Relaxed crystal structures

EuRhO3 (Pnma), relaxed in r2SCAN:
{"group": "Pnma", "cell": {"a": 5.746, "b": 7.697, "c": 5.362}, "sites": [["Eu", "4c", 0.0762, 0.25, 0.4748], ["Rh", "4a", 0, 0, 0], ["O", "4c", 0.4628, 0.25, 0.6134], ["O", "8d", 0.1963, 0.5554, 0.6878]]}

EuTaO2N (P4/mbm), relaxed in r2SCAN:
{"group": "P4/mbm", "cell": {"a": 5.56, "c": 4.125}, "sites": [["Eu", "2c", 0, 0.5, 0.5], ["Ta", "2a", 0, 0, 0], ["O", "4g", 0.1918, 0.6918, 0], ["N", "2b", 0, 0, 0.5]]}

ThTaON2 (Pnma), relaxed in r2SCAN:
{"group": "Pnma", "cell": {"a": 5.822, "b": 7.888, "c": 5.702}, "sites": [["Th", "4c", 0.0531, 0.25, 0.4781], ["Ta", "4a", 0, 0, 0], ["O", "4c", 0.4792, 0.25, 0.5997], ["N", "8d", 0.2133, 0.5532, 0.7101]]}

ThHfON2 (Pnma), relaxed in r2SCAN:
{"group": "Pnma", "cell": {"a": 5.892, "b": 8.088, "c": 5.804}, "sites": [["Th", "4c", 0.0382, 0.25, 0.471], ["Hf", "4a", 0, 0, 0], ["O", "4c", 0.4645, 0.25, 0.6199], ["N", "8d", 0.2153, 0.5672, 0.7168]]}

YbTaO2N (Pnma), relaxed in r2SCAN:
{"group": "Pnma", "cell": {"a": 5.485, "b": 8.091, "c": 5.473}, "sites": [["Yb", "4c", 0.0314, 0.25, 0.5149], ["Ta", "4a", 0, 0, 0], ["N", "4c", 0.4816, 0.25, 0.5526], ["O", "8d", 0.1788, 0.5255, 0.6781]]}

YbTaO3 (Pnma), relaxed in r2SCAN:
{"group": "Pnma", "cell": {"a": 5.714, "b": 7.855, "c": 5.439}, "sites": [["Yb", "4c", 0.0603, 0.25, 0.4851], ["Ta", "4a", 0, 0, 0], ["O", "4c", 0.4718, 0.25, 0.5932], ["O", "8d", 0.205, 0.5486, 0.6979]]}

EuUO3 (Pnma), relaxed in r2SCAN:
{"group": "Pnma", "cell": {"a": 6.127, "b": 8.574, "c": 6.004}, "sites": [["Eu", "4c", 0.0477, 0.25, 0.4866], ["U", "4a", 0, 0, 0], ["O", "4c", 0.4474, 0.25, 0.6213], ["O", "8d", 0.2016, 0.5635, 0.6918]]}

YbUO2N (Pnma), relaxed in r2SCAN:
{"group": "Pnma", "cell": {"a": 5.993, "b": 8.184, "c": 5.876}, "sites": [["Yb", "4c", 0.0433, 0.25, 0.5132], ["U", "4a", 0, 0, 0], ["N", "4c", 0.4437, 0.25, 0.6035], ["O", "8d", 0.1699, 0.5527, 0.6687]]}

LuTaON2 (Pnma), relaxed in r2SCAN:
{"group": "Pnma", "cell": {"a": 5.659, "b": 7.766, "c": 5.408}, "sites": [["Lu", "4c", 0.0611, 0.25, 0.4721], ["Ta", "4a", 0, 0, 0], ["O", "4c", 0.4574, 0.25, 0.6258], ["N", "8d", 0.2039, 0.5646, 0.7014]]}

YbTaON2 (Pnma), relaxed in r2SCAN:
{"group": "Pnma", "cell": {"a": 5.663, "b": 7.76, "c": 5.478}, "sites": [["Yb", "4c", 0.0549, 0.25, 0.476], ["Ta", "4a", 0, 0, 0], ["O", "4c", 0.4616, 0.25, 0.6187], ["N", "8d", 0.2079, 0.5617, 0.7062]]}
